Relaxed point defects in Cd4Ta2O9 (Cc)

Each is one defect in a periodic cell, named by the atoms that it adds and removes. Nearby atoms may have rearranged, and its site needn't be the most stable one. Unless it was free, the lattice is the bulk crystal's, which may come from another functional.

F in place of one O atom (Cd24FO53Ta12, charge +1), loosely relaxed in r2SCAN:
90
Lattice="5.0048 -8.3 0.0444 5.0048 8.3 0.0444 -0.5332 0 13.7719" pbc="T T T"
Cd 4.873 -2.746 0.098
Cd 9.894 0.03 0.136
Cd 4.887 2.786 0.068
O 4.031 -6.331 0.78
O 4.055 -0.789 0.78
O 4.017 4.718 0.757
O 1.809 0.749 1.199
Cd 6.176 5.616 1.223
Cd 6.218 -5.407 1.317
O 6.774 -2.066 1.265
Cd 6.274 0.096 1.314
O 6.784 3.492 1.273
O 4.399 -3.914 1.93
O 4.428 1.649 1.909
O 4.414 7.127 1.891
Ta 3.193 -5.431 2.303
Ta 3.243 0.174 2.278
Ta 8.191 -2.68 2.35
O 2.338 -1.635 2.878
O 2.363 3.898 2.943
O 7.366 1.143 2.986
O 4.992 5.056 3.448
O 4.985 -6.007 3.48
O 4.981 -0.46 3.463
Cd 4.789 -2.64 3.635
Cd 9.624 0.115 3.673
Cd 4.67 2.901 3.678
O 7.52 -1.648 3.932
O 2.543 1.108 3.907
O 7.507 3.885 3.978
Ta 1.598 -2.594 4.384
Ta 6.509 -5.496 4.674
Ta 6.493 0.07 4.68
O 0.655 -1.138 5.14
O 5.652 -3.89 5.223
O 5.679 1.692 5.23
O 3.195 -2.156 5.406
O 3.217 3.413 5.433
O 8.218 0.614 5.462
Cd 7.761 -2.742 5.907
Cd 2.738 -0.001 5.883
Cd 7.881 2.765 5.862
O 1.04 1.74 6.145
F 6.028 4.563 6.138
O 6.037 -1.014 6.18
Cd 4.627 -2.782 6.989
Cd 9.645 -0.043 7.025
Cd 4.589 2.698 7.007
O 3.741 -4.718 7.63
O 3.779 0.769 7.646
O 3.789 6.321 7.646
O 6.535 -3.493 8.13
O 1.546 -0.739 8.068
O 6.514 2.063 8.122
Cd 5.944 -5.639 8.214
Cd 5.964 -0.102 8.212
Cd 5.93 5.453 8.269
O 4.134 -7.136 8.768
O 4.165 -1.609 8.798
O 4.178 3.942 8.771
Ta 7.919 -2.863 9.239
Ta 2.938 -0.108 9.2
Ta 7.921 2.664 9.224
O 2.097 -3.904 9.826
O 2.093 1.616 9.814
O 7.101 -1.145 9.863
O 4.725 -5.054 10.32
O 4.718 0.486 10.34
O 4.718 6.019 10.345
Cd 4.358 -2.891 10.537
Cd 4.347 2.658 10.522
Cd 9.347 -0.111 10.568
O 2.28 -1.148 10.77
O 7.272 1.629 10.812
O 2.289 4.386 10.768
Ta 1.21 2.699 11.501
Ta 6.225 5.47 11.543
Ta 6.215 -0.056 11.556
O 0.325 1.117 12.036
O 5.343 -1.649 12.089
O 5.348 3.884 12.088
O 2.91 -3.434 12.33
O 2.908 2.095 12.311
O 7.914 -0.658 12.365
Cd 2.492 -0.04 12.737
Cd 7.474 -2.8 12.782
Cd 7.506 2.724 12.776
O 0.785 -1.712 12.996
O 5.768 -4.51 13.054
O 5.782 1.029 13.074

F in place of one O atom (Cd24FO53Ta12, charge -1), loosely relaxed in r2SCAN:
90
Lattice="5.0048 -8.3 0.0444 5.0048 8.3 0.0444 -0.5332 0 13.7719" pbc="T T T"
Cd 9.896 -0.004 0.139
Cd 4.964 2.746 0.063
O 4.036 -0.911 0.771
O 4.06 4.67 0.782
O 4.036 -6.459 0.929
O 1.797 0.67 1.2
Cd 6.197 -5.48 1.318
O 6.773 -2.119 1.279
Cd 6.219 0.026 1.344
Cd 6.258 5.578 1.282
O 6.712 3.408 1.422
O 4.407 -4.011 1.945
O 4.415 1.53 1.866
O 4.42 7.07 1.876
Ta 8.201 -2.729 2.34
Ta 3.197 0.038 2.291
Ta 8.179 2.792 2.416
O 2.344 -1.686 2.928
O 2.353 3.849 2.93
O 7.333 1.057 3.037
O 4.976 -6.078 3.545
O 4.981 -0.538 3.468
O 4.984 5 3.467
Cd 4.62 -2.704 3.648
Cd 4.638 2.824 3.603
Cd 9.587 0.057 3.668
O 7.559 -1.666 3.943
O 2.558 1.089 3.888
O 2.568 -4.45 3.984
Ta 1.48 -2.734 4.607
Ta 6.498 -5.511 4.666
Ta 6.473 0.023 4.685
O 0.587 -1.152 5.13
O 5.649 -3.903 5.213
O 5.575 1.601 5.206
O 3.18 -2.108 5.419
O 3.206 3.401 5.412
O 8.157 0.637 5.516
Cd 7.778 -2.765 5.881
Cd 2.788 0.028 5.872
Cd 7.756 2.774 5.988
O 6.03 -1.051 6.219
O 1.065 1.727 6.154
O 6.041 4.501 6.188
Cd 4.606 -2.766 6.964
Cd 9.644 -0.012 7.006
Cd 4.631 2.759 6.966
O 3.782 6.344 7.615
O 3.762 -4.67 7.715
O 3.8 0.839 7.679
O 1.597 -0.712 7.916
O 6.499 -3.477 8.133
O 6.571 2.092 8.136
Cd 5.956 -5.628 8.191
Cd 5.953 -0.042 8.215
Cd 6.004 5.447 8.168
O 4.163 -7.115 8.78
O 4.052 -1.63 8.834
O 4.181 3.955 8.766
Ta 2.941 5.455 9.143
Ta 2.894 -0.102 9.182
Ta 7.962 2.687 9.304
O 7.043 -1.183 9.812
O 2.133 1.714 9.787
O 2.03 -3.909 9.898
O 4.651 6.041 10.298
O 4.723 -5.043 10.371
Cd 4.9 -2.855 10.385
O 4.686 0.41 10.396
Cd 4.385 2.608 10.461
O 1.81 -0.852 10.612
Cd 9.463 -0.051 10.578
O 2.259 4.422 10.74
O 7.245 1.599 10.785
Ta 6.12 5.488 11.424
Ta 1.3 2.68 11.522
Ta 6.267 -0.017 11.599
F 3.108 -2.456 11.831
O 5.126 4.024 12.028
O 0.335 1.181 12.108
O 5.549 -1.699 12.157
O 8.012 -0.644 12.29
O 2.97 2.018 12.288
Cd 2.522 -0.127 12.712
Cd 2.79 -5.226 12.816
Cd 7.599 -2.802 12.78
O 0.83 -1.8 12.994
O 5.958 -4.517 13.092
O 5.752 0.967 13.108
Cd 4.323 -2.891 13.812

F in place of one O atom (Cd24FO53Ta12, charge +1), loosely relaxed in HSE06:
90
Lattice="5.0048 -8.3 0.0444 5.0048 8.3 0.0444 -0.5332 0 13.7719" pbc="T T T"
Cd 5.004 -2.713 0.149
Cd 9.903 0.009 0.138
Cd 4.87 2.799 0.103
O 4.035 -6.346 0.758
O 4.035 -0.831 0.769
O 4.059 4.74 0.751
O 6.868 -2.009 1.239
O 1.819 0.709 1.186
O 6.819 3.47 1.229
Cd 6.23 -5.451 1.32
Cd 6.234 0.118 1.344
Cd 6.256 5.628 1.305
O 4.42 -3.929 1.876
O 4.425 1.589 1.895
O 4.468 7.126 1.898
Ta 3.213 -5.429 2.306
Ta 3.204 0.095 2.295
Ta 8.244 -2.663 2.352
O 2.365 -1.625 2.932
O 2.373 3.92 2.918
O 7.378 1.156 2.985
O 5.002 -6.015 3.431
O 5.007 -0.488 3.449
O 4.999 5.035 3.444
Cd 4.621 -2.652 3.632
Cd 4.621 2.867 3.645
Cd 9.63 0.118 3.686
O 2.558 -4.392 3.875
O 7.577 -1.616 3.919
O 2.546 1.14 3.874
Ta 6.498 -5.466 4.647
Ta 1.492 -2.699 4.599
Ta 6.5 0.069 4.659
O 0.603 -1.131 5.15
O 5.618 -3.885 5.175
O 5.611 1.639 5.204
O 3.173 -2.092 5.421
O 3.176 3.437 5.427
O 8.186 0.676 5.479
Cd 2.751 0.042 5.838
Cd 7.773 -2.721 5.872
Cd 7.751 2.807 5.9
O 1.041 1.753 6.11
O 6.074 -1.018 6.166
O 6.06 4.507 6.151
Cd 4.619 -2.793 6.935
Cd 9.614 -0.033 7.016
Cd 4.6 2.76 6.98
O 3.733 -4.708 7.677
O 3.718 0.829 7.654
O 3.751 6.327 7.664
Cd 5.938 -5.672 8.193
O 6.498 -3.516 8.158
O 1.489 -0.734 8.151
Cd 5.944 -0.079 8.178
O 6.496 2.081 8.186
Cd 5.963 5.417 8.154
O 4.154 -1.566 8.714
O 4.12 -7.117 8.772
O 4.176 3.965 8.815
Ta 7.894 -2.878 9.21
Ta 2.922 -0.094 9.178
Ta 7.925 2.674 9.243
O 2.075 1.61 9.826
O 2.128 -3.856 9.864
O 7.07 -1.159 9.853
O 4.71 0.479 10.333
O 4.71 -5.043 10.365
Cd 4.463 -2.871 10.389
O 4.684 6.051 10.396
Cd 4.368 2.652 10.538
Cd 9.28 -0.053 10.584
O 2.359 -1.202 10.794
O 7.269 1.62 10.831
O 2.275 4.4 10.779
Ta 6.163 5.524 11.434
Ta 6.188 -0.093 11.537
Ta 1.218 2.7 11.512
O 5.314 -1.693 12.044
O 0.372 1.097 12.035
O 5.498 3.864 12.068
O 2.929 2.13 12.303
F 2.965 -3.456 12.355
O 7.894 -0.655 12.362
Cd 2.52 -0.024 12.743
Cd 7.5 -2.8 12.789
Cd 7.378 2.631 12.84
O 0.859 -1.799 12.985
O 5.707 0.956 13.047
O 5.776 -4.523 13.061

F in place of one O atom (Cd24FO53Ta12, charge -1), relaxed in HSE06:
90
Lattice="5.0048 -8.3 0.0444 5.0048 8.3 0.0444 -0.5332 0 13.7719" pbc="T T T"
Cd 4.836 -2.894 0.046
Cd 9.896 0.005 0.139
Cd 4.964 2.751 0.063
O 4.029 -0.9 0.779
O 4.056 4.677 0.784
O 4.038 -6.459 0.951
O 1.804 0.673 1.213
Cd 6.192 -5.475 1.32
O 6.784 -2.116 1.291
Cd 6.217 0.027 1.339
Cd 6.264 5.574 1.281
O 6.721 3.404 1.44
O 4.415 1.532 1.868
O 4.421 7.071 1.878
O 4.406 -4.011 1.965
Ta 8.207 -2.72 2.34
Ta 3.202 0.048 2.292
Ta 8.187 2.8 2.424
O 2.35 -1.677 2.93
O 2.362 3.856 2.929
O 7.337 1.063 3.039
O 4.986 -0.535 3.473
O 4.993 5.001 3.471
O 4.985 -6.078 3.552
Cd 4.639 2.828 3.603
Cd 4.618 -2.698 3.655
Cd 9.589 0.06 3.667
O 7.564 -1.661 3.943
O 2.563 1.097 3.89
O 2.572 -4.444 3.994
Ta 1.485 -2.729 4.605
Ta 6.505 -5.504 4.663
Ta 6.478 0.03 4.68
O 0.59 -1.155 5.121
O 5.654 -3.905 5.206
O 5.58 1.599 5.196
O 3.172 -2.107 5.43
O 3.2 3.402 5.419
O 8.153 0.637 5.518
Cd 7.771 -2.763 5.875
Cd 2.776 0.028 5.872
Cd 7.75 2.773 5.984
O 1.066 1.741 6.147
O 6.033 -1.039 6.209
O 6.043 4.512 6.181
Cd 4.606 -2.771 6.967
Cd 9.636 -0.021 7.007
Cd 4.627 2.754 6.966
O 3.772 6.333 7.617
O 3.754 -4.68 7.716
O 3.797 0.831 7.678
O 1.591 -0.708 7.93
O 6.503 -3.48 8.139
O 6.574 2.092 8.144
Cd 5.956 -5.631 8.194
Cd 5.951 -0.043 8.215
Cd 5.999 5.449 8.163
O 4.157 -7.116 8.782
O 4.051 -1.629 8.833
O 4.17 3.951 8.767
Ta 2.939 5.446 9.144
Ta 2.896 -0.109 9.182
Ta 7.964 2.681 9.304
O 7.043 -1.189 9.809
O 2.135 1.702 9.782
O 2.029 -3.911 9.886
O 4.653 6.041 10.296
O 4.73 -5.046 10.364
Cd 4.887 -2.857 10.385
O 4.691 0.411 10.392
Cd 4.381 2.605 10.466
O 1.822 -0.866 10.607
Cd 9.462 -0.054 10.579
O 2.254 4.419 10.737
O 7.247 1.592 10.78
Ta 6.119 5.482 11.417
Ta 1.3 2.677 11.516
Ta 6.268 -0.023 11.595
F 3.099 -2.46 11.829
O 5.137 4.021 12.012
O 5.546 -1.696 12.145
O 0.344 1.179 12.092
O 8.006 -0.638 12.294
O 2.965 2.022 12.287
Cd 2.516 -0.125 12.71
Cd 2.788 -5.229 12.819
Cd 7.584 -2.801 12.778
O 0.832 -1.813 12.985
O 5.956 -4.534 13.082
O 5.766 0.964 13.097
